Relaxed structures: Pnnm FeSe2(101) on F-43m AlP(110)

2 cells of FeSe2(101) on 3 of AlP(110), with [010] along [001]; the film is strained by −2.8% and −4.9% in the plane and +1.7% along its normal. The learned potential PET-MAD placed the film on the substrate, for up to three pairs of terminations. DFT then relaxed up to 6 Å on each side of the interface, with the rest of the substrate held and the rest of the film rigid, and the same atoms of each slab alone.

The strained slab of Pnnm FeSe2(101) alone (32 Fe and 64 Se atoms), relaxed in r2SCAN+rVV10:
96
Lattice="0 5.4636 0 -11.59 0 0 0 0 35.84" pbc="T T F"
Se -8.182 1.418 7.122
Se -2.387 1.418 7.122
Se -11.079 2.762 7.122
Se -5.284 2.762 7.122
Fe -6.134 0.777 7.894
Fe -0.339 0.777 7.894
Fe -9.032 3.403 7.894
Fe -3.236 3.402 7.894
Se -9.793 0.012 8.361
Se -3.998 0.012 8.361
Se -6.896 4.168 8.361
Se -1.101 4.168 8.361
Se -6.169 1.442 10.035
Se -0.374 1.442 10.035
Se -9.067 2.737 10.035
Se -3.272 2.738 10.035
Fe -9.886 0.729 10.662
Fe -4.091 0.729 10.662
Fe -6.989 3.451 10.662
Fe -1.194 3.45 10.661
Se -7.773 0.012 11.304
Se -1.977 0.012 11.304
Se -10.67 4.168 11.304
Se -4.875 4.168 11.304
Se -9.913 1.427 12.917
Se -4.118 1.427 12.917
Se -7.017 2.752 12.915
Se -1.222 2.752 12.915
Fe -7.8 0.723 13.563
Fe -2.005 0.723 13.563
Fe -10.7 3.456 13.562
Fe -4.905 3.456 13.562
Se -11.485 0.018 14.209
Se -5.69 0.018 14.209
Se -8.587 4.157 14.207
Se -2.792 4.157 14.207
Se -7.832 1.427 15.824
Se -2.037 1.427 15.824
Se -10.73 2.752 15.821
Se -4.936 2.752 15.821
Fe -11.514 0.723 16.469
Fe -5.718 0.723 16.469
Fe -8.618 3.456 16.468
Fe -2.823 3.456 16.468
Se -9.404 0.018 17.115
Se -3.609 0.018 17.115
Se -6.506 4.157 17.113
Se -0.711 4.157 17.113
Se -11.545 1.427 18.73
Se -5.75 1.427 18.73
Se -8.649 2.752 18.727
Se -2.854 2.752 18.727
Fe -9.432 0.723 19.375
Fe -3.637 0.723 19.375
Fe -6.537 3.456 19.374
Fe -0.742 3.456 19.374
Se -7.322 0.018 20.022
Se -1.527 0.018 20.022
Se -10.219 4.157 20.019
Se -4.424 4.157 20.019
Se -9.463 1.427 21.636
Se -3.668 1.427 21.636
Se -6.567 2.752 21.634
Se -0.772 2.752 21.634
Fe -7.35 0.723 22.282
Fe -1.555 0.723 22.282
Fe -10.25 3.456 22.281
Fe -4.455 3.456 22.281
Se -11.035 0.018 22.928
Se -5.24 0.018 22.928
Se -8.137 4.157 22.925
Se -2.342 4.157 22.925
Se -7.397 1.431 24.535
Se -1.602 1.431 24.535
Se -10.294 2.742 24.533
Se -4.5 2.742 24.533
Fe -11.083 0.716 25.184
Fe -5.288 0.716 25.184
Fe -8.187 3.456 25.183
Fe -2.392 3.456 25.183
Se -8.993 0.007 25.79
Se -3.198 0.007 25.79
Se -6.096 4.166 25.791
Se -0.301 4.166 25.791
Se -11.229 1.434 27.489
Se -5.434 1.434 27.489
Se -8.33 2.737 27.486
Se -2.535 2.737 27.486
Fe -9.092 0.658 27.917
Fe -3.297 0.658 27.917
Fe -6.195 3.516 27.918
Fe -0.4 3.516 27.918
Se -7.015 0.027 28.712
Se -1.219 0.027 28.712
Se -9.911 4.145 28.708
Se -4.116 4.145 28.708
